Relaxed structures from a DFT study of Ni on Si's site at the Si core of the basal 90° Shockley partial in SiC (P63mc)

They can include metastable forms and reference structures, such as a clean host or a free molecule. Learned potentials proposed many of the starting structures, and made any amorphous part.

The defect in the dipole's cell (C448NiSi447, net moment 2 μB), relaxed in r2SCAN:
896
Lattice="19.5527 -20.1928 -1.5565 17.7566 20.1928 1.5522 0 0 12.3107" pbc="T T T"
Si 8.975 -2.387 -0.185
C 8.89 -5.505 -0.062
C 17.582 -17.965 -0.012
Si 19.372 -17.342 -0.008
C 19.456 -15.449 -0.009
Si 15.935 -14.799 -0.007
Si 21.244 -14.823 -0.01
C 15.969 -12.908 -0.008
C 21.284 -12.92 -0.012
Si 14.202 -12.284 -0.006
Si 19.512 -12.288 -0.01
Si 24.853 -12.309 -0.02
C 14.203 -10.408 -0.008
C 19.521 -10.395 -0.01
C 24.866 -10.397 -0.015
Si 12.427 -9.796 -0.009
Si 17.742 -9.766 -0.009
Si 23.084 -9.755 -0.012
Si 28.433 -9.76 -0.017
C 12.411 -7.921 -0.017
C 17.721 -7.873 -0.009
C 23.076 -7.843 -0.01
C 28.442 -7.83 -0.011
Si 8.883 -7.355 -0.034
Si 14.171 -7.286 -0.01
Si 19.49 -7.241 -0.009
Si 24.858 -7.197 -0.01
Si 30.235 -7.206 -0.018
C 14.13 -5.408 -0.008
C 19.437 -5.35 -0.009
C 24.83 -5.284 -0.006
C 30.261 -5.289 -0.023
Si 10.645 -4.889 -0.018
Si 5.409 -4.812 -0.021
Si 15.874 -4.75 -0.007
Si 21.202 -4.705 -0.011
Si 32.083 -4.692 -0.013
Si 26.619 -4.617 0.027
C 10.653 -3.057 -0.009
C 5.491 -2.926 -0.018
C 15.775 -2.858 0
C 21.088 -2.809 -0.014
C 32.167 -2.789 -0.017
Si 13.989 -2.256 0.003
Si 3.79 -2.238 0.011
Si 19.267 -2.198 -0.007
Si 24.642 -2.113 0.007
Si 30.379 -2.117 -0.036
C 13.786 -0.368 0.026
C 19.058 -0.312 -0.005
C 36.009 -0.304 -0.003
C 26.564 -2.682 0.086
C 4.055 -0.345 0.072
Si 5.933 0.243 0.123
Si 11.992 0.228 0.07
Si 27.167 0.548 0.354
Si 9.407 0.203 1.201
C 8.072 -3.029 1.363
Si 25.079 0.544 1.394
C 8.968 2.095 1.413
C 20.233 -17.979 1.534
C 22.121 -15.465 1.53
C 16.808 -15.433 1.53
Si 23.921 -14.85 1.522
Si 18.585 -14.808 1.529
C 13.32 -12.898 1.532
C 18.624 -12.912 1.528
C 23.954 -12.938 1.521
Si 16.856 -12.282 1.528
Si 22.179 -12.294 1.526
C 11.548 -10.418 1.53
C 16.86 -10.399 1.528
C 22.192 -10.393 1.527
C 27.54 -10.408 1.522
Si 9.773 -9.812 1.526
Si 15.083 -9.78 1.529
Si 20.409 -9.761 1.529
Si 25.761 -9.753 1.524
C 9.765 -7.946 1.512
C 15.063 -7.896 1.527
C 20.392 -7.861 1.529
C 25.762 -7.83 1.528
Si 11.53 -7.328 1.527
Si 16.824 -7.258 1.529
Si 22.168 -7.224 1.529
Si 27.549 -7.187 1.533
C 6.257 -5.456 1.516
C 11.509 -5.466 1.53
C 16.773 -5.372 1.531
C 22.12 -5.329 1.53
C 27.557 -5.266 1.544
Si 8.03 -4.878 1.458
Si 13.242 -4.789 1.53
Si 18.527 -4.726 1.531
Si 23.893 -4.673 1.531
Si 29.385 -4.656 1.53
C 2.889 -2.87 1.542
C 13.168 -2.898 1.541
C 18.413 -2.833 1.532
C 23.779 -2.778 1.533
C 29.455 -2.757 1.53
Si 6.373 -2.358 1.526
Si 11.397 -2.312 1.526
Si 16.611 -2.218 1.54
Si 21.941 -2.173 1.53
Si 33.116 -2.175 1.527
C 21.697 -0.291 1.529
C 33.352 -0.281 1.504
Si 19.896 0.329 1.539
Si 35.159 0.338 1.527
Si 29.935 0.386 1.503
C 14.381 2.177 1.549
C 19.722 2.221 1.54
C 30.114 2.234 1.498
C 24.887 2.392 1.533
Si 5.183 2.797 1.545
Si 10.752 2.757 1.515
Si 16.153 2.821 1.544
Si 21.465 2.866 1.536
C 5.25 4.698 1.536
C 10.688 4.66 1.53
C 16.066 4.712 1.541
C 21.393 4.751 1.543
C 31.918 4.772 1.548
Si 7.057 5.308 1.508
Si 12.469 5.315 1.538
Si 17.836 5.355 1.541
Si 23.143 5.406 1.549
C 7.078 7.231 1.526
C 12.443 7.226 1.54
C 17.797 7.251 1.542
C 23.116 7.285 1.547
Si 10.654 7.854 1.537
Si 16.012 7.87 1.542
Si 21.34 7.888 1.544
C 10.658 9.773 1.541
C 16.006 9.765 1.543
C 21.327 9.766 1.542
C 26.644 9.772 1.54
Si 14.229 10.402 1.543
Si 19.557 10.397 1.543
Si 24.867 10.382 1.541
C 24.866 12.25 1.536
C 14.251 12.308 1.546
C 19.571 12.288 1.544
Si 16.04 12.93 1.546
Si 21.347 12.899 1.542
C 16.096 14.824 1.549
C 21.389 14.781 1.543
Si 17.892 15.45 1.549
Si 27.661 -2.089 1.599
C 11.156 -0.422 1.592
C 1.345 -0.316 1.552
C 16.393 -0.332 1.557
Si 3.153 0.303 1.568
Si 14.571 0.284 1.582
C 3.355 2.194 1.552
Si 31.845 2.886 1.551
Si 26.637 3.016 1.571
C 26.649 4.86 1.565
Si 28.423 5.425 1.562
C 28.425 7.306 1.551
Si 26.65 7.909 1.551
C 18.005 17.347 1.556
Si 16.256 17.994 1.553
C 28.164 -0.235 1.708
C 6.746 -0.523 1.759
C 8.278 -0.527 2.472
Si 8.809 -2.358 2.906
Si 8.883 -7.342 3.046
C 8.879 -5.481 3.02
Si 10.618 -4.833 3.05
Si 24.688 -2.115 3.041
C 30.801 -0.256 3.021
C 24.427 -0.231 2.999
Si 22.56 0.364 3.047
Si 7.942 2.719 2.972
C 7.955 4.642 3.026
C 17.578 -17.963 3.068
Si 19.369 -17.34 3.071
C 19.454 -15.447 3.069
Si 15.955 -14.778 3.07
Si 21.242 -14.822 3.067
C 15.979 -12.896 3.07
C 21.283 -12.919 3.065
Si 14.206 -12.285 3.07
Si 19.511 -12.287 3.067
Si 24.855 -12.311 3.058
C 14.205 -10.41 3.068
C 19.521 -10.395 3.068
C 24.867 -10.398 3.063
Si 12.43 -9.8 3.066
Si 17.741 -9.767 3.068
Si 23.085 -9.755 3.066
Si 28.433 -9.76 3.063
C 12.418 -7.93 3.061
C 17.72 -7.875 3.068
C 23.078 -7.843 3.067
C 28.442 -7.83 3.072
Si 14.173 -7.286 3.064
Si 19.489 -7.242 3.068
Si 24.86 -7.197 3.067
Si 30.235 -7.207 3.073
C 14.133 -5.409 3.065
C 19.435 -5.352 3.07
C 24.834 -5.286 3.067
C 30.263 -5.29 3.081
Si 5.41 -4.818 3.065
Si 15.874 -4.748 3.07
Si 21.2 -4.707 3.068
Si 32.089 -4.698 3.073
Si 26.624 -4.617 3.073
C 5.496 -2.94 3.073
C 10.576 -2.938 3.056
C 15.771 -2.854 3.077
C 21.082 -2.815 3.068
C 32.182 -2.803 3.078
C 26.579 -2.68 3.076
Si 3.786 -2.248 3.081
Si 13.98 -2.249 3.085
Si 19.264 -2.199 3.072
Si 30.412 -2.118 3.072
C 13.7 -0.367 3.139
C 3.973 -0.35 3.111
C 19.048 -0.315 3.071
C 36 -0.301 3.076
Si 5.767 0.24 3.147
Si 0.504 0.322 3.094
Si 17.248 0.311 3.084
Si 32.559 0.367 3.056
C 6.069 2.131 3.067
C 11.662 2.119 3.086
C 17.069 2.204 3.081
C 22.351 2.248 3.078
C 32.714 2.256 3.08
C 27.377 2.376 3.12
Si 2.489 2.831 3.094
Si 13.453 2.782 3.089
Si 18.823 2.844 3.077
Si 24.067 2.934 3.095
Ni 29.239 2.891 3.121
Si 34.488 2.871 3.077
C 13.376 4.681 3.079
C 18.739 4.731 3.079
C 24.026 4.803 3.1
C 29.285 4.838 3.113
Si 9.759 5.279 3.064
Si 15.156 5.335 3.081
Si 20.498 5.375 3.081
Si 25.778 5.448 3.108
Si 31.06 5.404 3.09
C 9.758 7.208 3.074
C 15.121 7.239 3.081
C 20.461 7.263 3.082
C 25.766 7.313 3.094
Si 7.978 7.864 3.069
Si 13.333 7.86 3.081
Si 18.682 7.879 3.081
Si 23.991 7.905 3.086
Si 29.307 7.906 3.089
C 13.332 9.767 3.082
C 18.671 9.766 3.081
C 23.982 9.771 3.081
Si 11.553 10.419 3.08
Si 16.898 10.399 3.082
Si 22.21 10.391 3.081
C 11.569 12.343 3.083
C 16.918 12.298 3.084
C 22.216 12.271 3.08
Si 13.367 12.95 3.083
Si 18.699 12.919 3.084
Si 23.99 12.868 3.074
C 13.413 14.85 3.085
C 18.753 14.808 3.087
Si 20.539 15.428 3.085
Si 15.222 15.467 3.087
C 15.328 17.366 3.089
Si 18.912 17.98 3.095
Si 11.821 0.219 3.187
Si 27.858 0.638 3.356
Si 8.34 0.213 4.293
C 8.058 -3.007 4.496
Si 30.014 0.588 4.473
C 8.796 2.081 4.503
C 20.233 -17.977 4.609
Si 22.039 -17.358 4.612
C 22.12 -15.463 4.605
C 16.809 -15.432 4.61
Si 18.586 -14.808 4.61
Si 23.92 -14.848 4.597
C 13.322 -12.89 4.612
C 18.624 -12.912 4.608
C 23.954 -12.937 4.597
Si 16.857 -12.281 4.609
Si 22.179 -12.294 4.603
C 11.549 -10.413 4.606
C 16.86 -10.397 4.609
C 22.192 -10.393 4.605
C 27.539 -10.409 4.599
Si 9.773 -9.809 4.6
Si 15.083 -9.778 4.607
Si 20.409 -9.76 4.606
Si 25.761 -9.753 4.602
C 9.765 -7.946 4.585
C 15.062 -7.893 4.605
C 20.394 -7.859 4.607
C 25.761 -7.828 4.606
Si 11.528 -7.325 4.591
Si 16.824 -7.258 4.607
Si 22.171 -7.222 4.606
Si 27.544 -7.178 4.611
C 6.257 -5.462 4.597
C 11.508 -5.46 4.583
C 16.772 -5.372 4.609
C 22.127 -5.324 4.606
C 27.536 -5.243 4.622
Si 8.021 -4.869 4.556
Si 13.248 -4.8 4.604
Si 18.526 -4.727 4.609
Si 23.905 -4.666 4.603
Si 29.341 -4.609 4.607
C 2.891 -2.865 4.622
C 13.182 -2.92 4.613
C 18.412 -2.834 4.611
C 23.813 -2.763 4.594
C 29.342 -2.638 4.603
Si 11.416 -2.366 4.626
Si 6.377 -2.299 4.609
Si 16.612 -2.218 4.616
Si 21.952 -2.172 4.599
Si 33.127 -2.173 4.609
C 1.36 -0.316 4.642
C 16.406 -0.332 4.622
C 21.7 -0.292 4.577
C 33.357 -0.281 4.607
Si 14.596 0.286 4.639
Si 19.895 0.328 4.599
Si 35.159 0.34 4.618
Si 25.147 0.406 4.588
C 3.369 2.189 4.635
C 14.397 2.179 4.622
C 19.719 2.22 4.615
C 24.942 2.291 4.638
Si 10.683 2.684 4.598
Si 5.203 2.782 4.628
Si 16.16 2.824 4.619
Si 21.46 2.867 4.615
Si 31.915 2.955 4.62
C 10.655 4.619 4.61
C 5.257 4.688 4.616
C 16.071 4.714 4.618
C 21.39 4.752 4.62
C 31.95 4.815 4.628
Si 7.064 5.295 4.588
Si 12.452 5.295 4.615
Si 17.839 5.357 4.619
Si 23.137 5.419 4.627
Si 28.421 5.429 4.645
C 7.081 7.223 4.604
C 12.435 7.216 4.617
C 17.798 7.252 4.62
C 23.112 7.292 4.625
C 28.422 7.31 4.632
Si 10.652 7.855 4.614
Si 16.013 7.87 4.619
Si 21.337 7.891 4.622
Si 26.65 7.912 4.63
C 10.657 9.773 4.618
C 16.006 9.766 4.62
C 21.326 9.768 4.62
C 26.642 9.773 4.618
Si 14.229 10.404 4.62
Si 19.556 10.397 4.621
Si 24.868 10.384 4.618
C 14.251 12.312 4.622
C 19.57 12.287 4.622
C 24.867 12.255 4.613
Si 16.04 12.931 4.623
Si 21.346 12.898 4.62
C 16.095 14.826 4.625
C 21.388 14.779 4.622
Si 17.892 15.452 4.626
C 18.004 17.35 4.633
Si 16.253 17.996 4.63
Si 27.407 -2.056 4.663
C 6.595 -0.403 4.688
Si 3.18 0.298 4.668
C 30.209 2.378 4.728
Si 26.651 2.992 4.682
C 26.65 4.843 4.657
C 11.025 -0.536 4.836
C 26.973 -0.202 4.782
C 9.483 -0.555 5.513
Si 8.975 -2.387 5.971
C 17.586 -17.965 6.146
Si 19.375 -17.341 6.149
C 19.457 -15.448 6.148
Si 15.94 -14.795 6.148
Si 21.245 -14.823 6.146
C 15.97 -12.905 6.147
C 21.285 -12.92 6.143
Si 14.205 -12.276 6.148
Si 19.513 -12.287 6.145
Si 24.853 -12.309 6.136
C 14.204 -10.403 6.146
C 19.521 -10.395 6.145
C 24.866 -10.397 6.141
Si 12.428 -9.793 6.145
Si 17.742 -9.766 6.146
Si 23.084 -9.754 6.143
Si 28.433 -9.76 6.138
C 12.411 -7.918 6.138
C 17.721 -7.873 6.146
C 23.077 -7.843 6.145
C 28.442 -7.83 6.145
Si 8.883 -7.354 6.121
Si 14.171 -7.285 6.145
Si 19.49 -7.241 6.146
Si 24.859 -7.196 6.145
Si 30.235 -7.206 6.137
C 8.89 -5.505 6.093
C 14.13 -5.407 6.147
C 19.437 -5.35 6.147
C 24.832 -5.282 6.149
C 30.261 -5.289 6.133
Si 10.645 -4.889 6.137
Si 5.409 -4.812 6.135
Si 15.875 -4.75 6.149
Si 21.202 -4.706 6.144
Si 32.081 -4.689 6.143
C 10.653 -3.057 6.146
C 5.491 -2.926 6.137
C 21.088 -2.81 6.141
C 32.162 -2.781 6.139
Si 19.267 -2.198 6.147
Si 30.372 -2.112 6.126
C 19.058 -0.313 6.149
C 24.259 -0.257 6.09
C 30.626 -0.218 6.079
Si 22.502 0.353 6.121
Si 32.5 0.38 6.125
C 11.689 2.12 6.141
Si 7.953 2.723 6.09
C 7.958 4.645 6.125
Si 9.759 5.283 6.144
Si 7.978 7.864 6.146
Si 26.622 -4.612 6.18
C 15.774 -2.858 6.155
C 26.573 -2.669 6.234
Si 13.989 -2.256 6.158
Si 3.791 -2.238 6.166
Si 24.649 -2.113 6.16
C 13.785 -0.367 6.182
C 4.056 -0.345 6.227
C 36.011 -0.303 6.15
Si 11.991 0.228 6.226
Si 0.5 0.324 6.168
Si 17.242 0.31 6.164
C 6.1 2.14 6.184
C 17.067 2.203 6.161
C 22.341 2.246 6.151
C 32.713 2.26 6.166
C 27.517 2.368 6.226
Si 13.464 2.794 6.152
Si 18.823 2.841 6.157
Si 24.056 2.94 6.159
Si 34.492 2.871 6.164
Si 29.273 2.959 6.203
C 13.381 4.688 6.155
C 18.738 4.729 6.158
C 24.021 4.807 6.161
C 29.292 4.826 6.187
Si 15.159 5.338 6.155
Si 20.498 5.374 6.159
Si 25.775 5.449 6.187
Si 31.063 5.425 6.167
C 9.759 7.211 6.151
C 15.123 7.24 6.157
C 20.461 7.263 6.16
C 25.765 7.314 6.172
Si 13.334 7.859 6.155
Si 18.681 7.879 6.159
Si 23.99 7.906 6.164
Si 29.308 7.916 6.165
C 13.333 9.765 6.157
C 18.671 9.766 6.16
C 23.981 9.772 6.158
Si 11.555 10.414 6.158
Si 16.897 10.399 6.16
Si 22.21 10.391 6.159
C 11.574 12.332 6.161
C 16.918 12.298 6.162
C 22.216 12.271 6.158
Si 13.369 12.948 6.163
Si 18.699 12.919 6.161
Si 23.991 12.866 6.153
C 13.418 14.849 6.167
C 18.753 14.81 6.164
Si 20.54 15.431 6.163
Si 15.225 15.467 6.166
C 15.334 17.365 6.17
Si 18.914 17.981 6.175
Si 5.933 0.243 6.278
Si 27.188 0.554 6.529
Si 9.406 0.203 7.357
C 8.072 -3.028 7.518
Si 8.03 -4.878 7.613
Si 25.087 0.539 7.555
C 8.968 2.095 7.568
C 20.236 -17.98 7.69
C 22.121 -15.465 7.686
C 16.807 -15.433 7.686
Si 23.921 -14.85 7.678
Si 18.585 -14.808 7.685
C 13.325 -12.883 7.687
C 18.624 -12.912 7.684
C 23.954 -12.938 7.677
Si 16.856 -12.282 7.685
Si 22.179 -12.294 7.681
C 11.548 -10.411 7.686
C 16.86 -10.399 7.684
C 22.192 -10.393 7.682
C 27.54 -10.408 7.677
Si 9.772 -9.807 7.681
Si 15.083 -9.778 7.685
Si 20.409 -9.761 7.684
Si 25.761 -9.753 7.679
C 9.765 -7.943 7.668
C 15.063 -7.895 7.683
C 20.392 -7.861 7.685
C 25.762 -7.83 7.683
Si 11.53 -7.327 7.683
Si 16.824 -7.258 7.685
Si 22.168 -7.224 7.684
Si 27.549 -7.186 7.687
C 6.257 -5.456 7.671
C 11.509 -5.465 7.685
C 16.773 -5.372 7.687
C 22.12 -5.329 7.684
C 27.557 -5.264 7.698
Si 13.242 -4.789 7.685
Si 18.527 -4.726 7.686
Si 23.894 -4.674 7.685
Si 29.384 -4.656 7.686
C 2.889 -2.87 7.697
C 13.168 -2.898 7.696
C 18.413 -2.833 7.687
C 23.78 -2.778 7.684
C 29.454 -2.759 7.687
Si 6.373 -2.358 7.682
Si 11.397 -2.312 7.681
Si 16.611 -2.218 7.695
Si 21.942 -2.174 7.683
Si 33.117 -2.173 7.683
C 11.156 -0.422 7.747
C 1.345 -0.316 7.707
C 16.393 -0.332 7.712
C 21.702 -0.292 7.677
C 33.359 -0.281 7.655
Si 3.153 0.303 7.724
Si 14.571 0.284 7.737
Si 19.897 0.329 7.69
Si 35.163 0.338 7.68
Si 29.928 0.4 7.687
C 3.355 2.195 7.707
C 14.381 2.177 7.704
C 19.722 2.22 7.695
C 30.086 2.289 7.735
C 24.91 2.389 7.704
Si 5.183 2.797 7.7
Si 10.752 2.757 7.67
Si 16.152 2.821 7.699
Si 21.464 2.866 7.693
Si 31.861 2.895 7.706
C 5.25 4.698 7.691
C 10.688 4.66 7.685
C 16.066 4.712 7.696
C 21.391 4.751 7.699
C 31.922 4.78 7.705
C 26.661 4.853 7.732
Si 7.057 5.308 7.664
Si 12.469 5.315 7.694
Si 17.835 5.356 7.696
Si 23.141 5.407 7.707
Si 28.423 5.463 7.714
C 7.078 7.231 7.682
C 12.443 7.226 7.695
C 17.796 7.251 7.697
C 23.115 7.286 7.703
C 28.423 7.325 7.705
Si 10.654 7.854 7.692
Si 16.012 7.87 7.697
Si 21.339 7.889 7.699
Si 26.648 7.919 7.707
C 10.658 9.773 7.696
C 16.006 9.765 7.698
C 21.327 9.767 7.698
C 26.642 9.779 7.696
Si 14.229 10.402 7.698
Si 19.557 10.397 7.698
Si 24.866 10.385 7.696
C 14.251 12.309 7.701
C 19.571 12.288 7.699
C 24.865 12.252 7.691
Si 16.04 12.93 7.701
Si 21.347 12.9 7.697
C 16.096 14.825 7.704
C 21.389 14.781 7.698
Si 17.892 15.45 7.705
C 18.005 17.347 7.711
Si 16.256 17.995 7.708
Si 27.663 -2.088 7.759
Si 26.66 3 7.757
C 6.746 -0.523 7.914
C 28.159 -0.235 7.895
C 8.278 -0.527 8.627
Si 8.809 -2.358 9.061
C 24.412 -0.235 9.149
Si 7.942 2.719 9.127
C 17.58 -17.965 9.223
Si 19.369 -17.341 9.226
C 19.454 -15.448 9.225
Si 15.948 -14.783 9.227
Si 21.242 -14.822 9.223
C 15.976 -12.899 9.225
C 21.283 -12.92 9.22
Si 14.207 -12.28 9.228
Si 19.511 -12.288 9.223
Si 24.855 -12.311 9.213
C 14.206 -10.407 9.226
C 19.52 -10.395 9.223
C 24.867 -10.398 9.218
Si 12.431 -9.799 9.224
Si 17.741 -9.768 9.224
Si 23.085 -9.755 9.221
Si 28.433 -9.759 9.218
C 12.418 -7.929 9.217
C 17.72 -7.875 9.224
C 23.077 -7.844 9.222
C 28.442 -7.829 9.227
Si 8.883 -7.341 9.202
Si 14.173 -7.286 9.22
Si 19.489 -7.242 9.224
Si 24.859 -7.198 9.222
Si 30.235 -7.206 9.229
C 8.879 -5.481 9.176
C 14.133 -5.408 9.22
C 19.435 -5.352 9.225
C 24.832 -5.287 9.222
C 30.263 -5.29 9.237
Si 5.41 -4.818 9.221
Si 10.618 -4.833 9.206
Si 15.874 -4.748 9.226
Si 21.2 -4.707 9.223
Si 32.089 -4.698 9.229
Si 26.622 -4.619 9.227
C 5.497 -2.94 9.229
C 10.576 -2.938 9.212
C 15.771 -2.854 9.232
C 21.082 -2.815 9.222
C 32.184 -2.803 9.233
C 26.572 -2.686 9.228
Si 3.786 -2.248 9.236
Si 13.98 -2.249 9.24
Si 19.265 -2.199 9.226
Si 24.684 -2.117 9.195
Si 30.414 -2.113 9.224
C 19.049 -0.315 9.223
C 30.823 -0.252 9.169
C 36.002 -0.302 9.231
Si 0.505 0.322 9.249
Si 17.248 0.311 9.238
Si 22.556 0.362 9.199
Si 32.566 0.361 9.21
C 6.069 2.131 9.223
C 11.662 2.119 9.241
C 17.068 2.204 9.235
C 22.351 2.248 9.232
C 32.714 2.254 9.237
Si 2.49 2.831 9.249
Si 13.452 2.782 9.244
Si 18.821 2.844 9.231
Si 34.488 2.871 9.236
C 7.955 4.642 9.181
C 13.376 4.681 9.235
C 18.737 4.731 9.234
C 29.297 4.853 9.247
Si 9.759 5.279 9.22
Si 15.156 5.335 9.236
Si 20.496 5.375 9.236
Si 31.069 5.435 9.244
C 9.758 7.208 9.229
C 15.121 7.239 9.236
C 20.46 7.264 9.237
C 25.766 7.315 9.248
Si 7.978 7.864 9.224
Si 13.332 7.86 9.236
Si 18.681 7.879 9.236
Si 23.991 7.907 9.242
Si 29.309 7.918 9.244
C 13.331 9.767 9.237
C 18.671 9.766 9.237
C 23.981 9.772 9.236
Si 11.553 10.419 9.236
Si 16.898 10.4 9.237
Si 22.21 10.392 9.236
C 11.569 12.343 9.239
C 16.918 12.298 9.239
C 22.216 12.272 9.236
Si 18.699 12.919 9.239
Si 23.99 12.869 9.229
Si 13.367 12.951 9.238
C 18.754 14.808 9.242
C 13.412 14.851 9.239
Si 20.539 15.428 9.24
Si 15.223 15.468 9.242
C 15.328 17.366 9.244
C 13.7 -0.367 9.294
C 3.973 -0.349 9.266
Si 5.766 0.24 9.302
Si 11.821 0.219 9.342
C 27.524 2.38 9.301
Si 24.066 2.933 9.252
Si 29.276 3.002 9.258
C 24.026 4.804 9.254
Si 25.778 5.45 9.264
Si 18.912 17.98 9.25
Si 27.876 0.569 9.598
Si 8.34 0.213 10.449
Si 29.973 0.539 10.627
C 9.766 -7.947 10.741
Si 11.528 -7.326 10.747
C 11.508 -5.46 10.738
Si 8.021 -4.869 10.712
C 8.058 -3.007 10.652
C 23.81 -2.764 10.749
C 21.694 -0.292 10.73
Si 25.116 0.39 10.749
C 8.796 2.081 10.658
Si 7.064 5.295 10.743
C 20.233 -17.978 10.764
Si 22.039 -17.359 10.767
C 22.12 -15.463 10.76
C 16.805 -15.435 10.765
Si 18.583 -14.81 10.765
Si 23.92 -14.849 10.752
C 13.321 -12.895 10.766
C 18.623 -12.913 10.763
C 23.954 -12.937 10.752
Si 16.855 -12.283 10.765
Si 22.179 -12.294 10.758
C 11.548 -10.417 10.764
C 16.859 -10.399 10.764
C 22.191 -10.393 10.76
C 27.539 -10.409 10.754
Si 9.773 -9.811 10.757
Si 15.083 -9.778 10.764
Si 20.409 -9.761 10.761
Si 25.76 -9.753 10.758
C 15.062 -7.894 10.762
C 20.394 -7.859 10.762
C 25.761 -7.829 10.762
Si 16.824 -7.258 10.763
Si 22.17 -7.222 10.761
Si 27.544 -7.178 10.766
C 6.257 -5.462 10.753
C 16.772 -5.372 10.764
C 22.126 -5.324 10.762
C 27.534 -5.244 10.778
Si 13.248 -4.8 10.759
Si 18.526 -4.727 10.764
Si 23.904 -4.667 10.759
Si 29.339 -4.606 10.761
C 2.891 -2.865 10.777
C 13.182 -2.92 10.768
C 18.413 -2.834 10.766
C 29.337 -2.635 10.756
Si 11.416 -2.366 10.781
Si 6.377 -2.299 10.765
Si 16.612 -2.218 10.771
Si 21.951 -2.171 10.754
Si 33.13 -2.176 10.764
Si 27.38 -2.063 10.824
C 6.595 -0.403 10.844
C 1.359 -0.317 10.798
C 16.407 -0.332 10.777
C 33.365 -0.284 10.762
Si 3.18 0.298 10.823
Si 14.596 0.286 10.795
Si 19.892 0.328 10.753
Si 35.161 0.338 10.773
C 3.369 2.189 10.791
C 14.397 2.179 10.777
C 19.715 2.22 10.768
C 24.952 2.288 10.781
C 30.141 2.388 10.775
Si 10.683 2.684 10.754
Si 5.203 2.782 10.784
Si 16.16 2.824 10.775
Si 21.455 2.867 10.767
Si 31.892 2.934 10.779
Si 26.662 2.978 10.824
C 10.655 4.619 10.765
C 5.257 4.688 10.771
C 16.07 4.714 10.774
C 21.388 4.752 10.773
C 26.657 4.838 10.804
C 31.94 4.807 10.779
Si 12.452 5.295 10.771
Si 17.838 5.357 10.774
Si 23.134 5.42 10.78
Si 28.423 5.446 10.795
C 7.081 7.223 10.759
C 12.435 7.216 10.772
C 17.798 7.252 10.775
C 23.11 7.294 10.779
C 28.423 7.314 10.784
Si 10.652 7.855 10.769
Si 16.013 7.87 10.774
Si 21.336 7.892 10.776
Si 26.649 7.916 10.784
C 10.657 9.773 10.773
C 16.006 9.766 10.775
C 21.325 9.769 10.775
C 26.643 9.776 10.773
Si 14.229 10.404 10.775
Si 19.555 10.398 10.776
Si 24.868 10.386 10.773
C 14.251 12.311 10.777
C 19.57 12.287 10.777
C 24.867 12.256 10.768
Si 16.04 12.931 10.778
Si 21.346 12.899 10.776
C 16.096 14.825 10.78
C 21.388 14.78 10.777
Si 17.892 15.451 10.781
C 18.005 17.35 10.788
Si 16.254 17.995 10.785
C 26.891 -0.231 10.946
C 11.026 -0.536 10.991
C 9.483 -0.555 11.668
C 30.653 -0.237 12.219
Si 7.953 2.723 12.246
C 24.233 -0.259 12.253
Si 0.499 0.323 12.325
Si 17.242 0.311 12.32
Si 22.489 0.353 12.28
Si 32.498 0.372 12.277
C 6.1 2.14 12.339
C 11.689 2.12 12.297
C 17.066 2.203 12.316
C 22.335 2.247 12.299
C 32.706 2.255 12.311
Si 13.465 2.794 12.308
Si 18.823 2.841 12.312
Si 24.05 2.939 12.297
Si 29.266 2.939 12.336
Si 34.483 2.867 12.315
C 7.958 4.645 12.281
C 13.381 4.688 12.31
C 18.738 4.729 12.313
C 24.02 4.808 12.309
C 29.29 4.812 12.33
Si 9.759 5.283 12.299
Si 15.159 5.338 12.311
Si 20.498 5.374 12.314
Si 31.06 5.418 12.323
Si 25.774 5.451 12.331
C 9.759 7.211 12.307
C 15.123 7.24 12.312
C 20.461 7.263 12.315
C 25.764 7.315 12.322
Si 7.978 7.864 12.301
Si 13.334 7.859 12.31
Si 18.681 7.879 12.315
Si 23.99 7.906 12.318
Si 29.308 7.911 12.323
C 13.333 9.765 12.312
C 18.671 9.766 12.315
C 23.981 9.772 12.313
Si 11.555 10.414 12.313
Si 16.897 10.399 12.315
Si 22.21 10.391 12.314
C 11.574 12.332 12.317
C 16.918 12.298 12.317
C 22.216 12.271 12.313
Si 13.369 12.947 12.318
Si 18.699 12.919 12.317
Si 23.991 12.865 12.309
C 13.418 14.846 12.321
C 18.753 14.81 12.319
Si 20.539 15.431 12.319
Si 15.226 15.465 12.321
C 15.336 17.363 12.324
Si 18.913 17.98 12.331
C 27.504 2.362 12.371
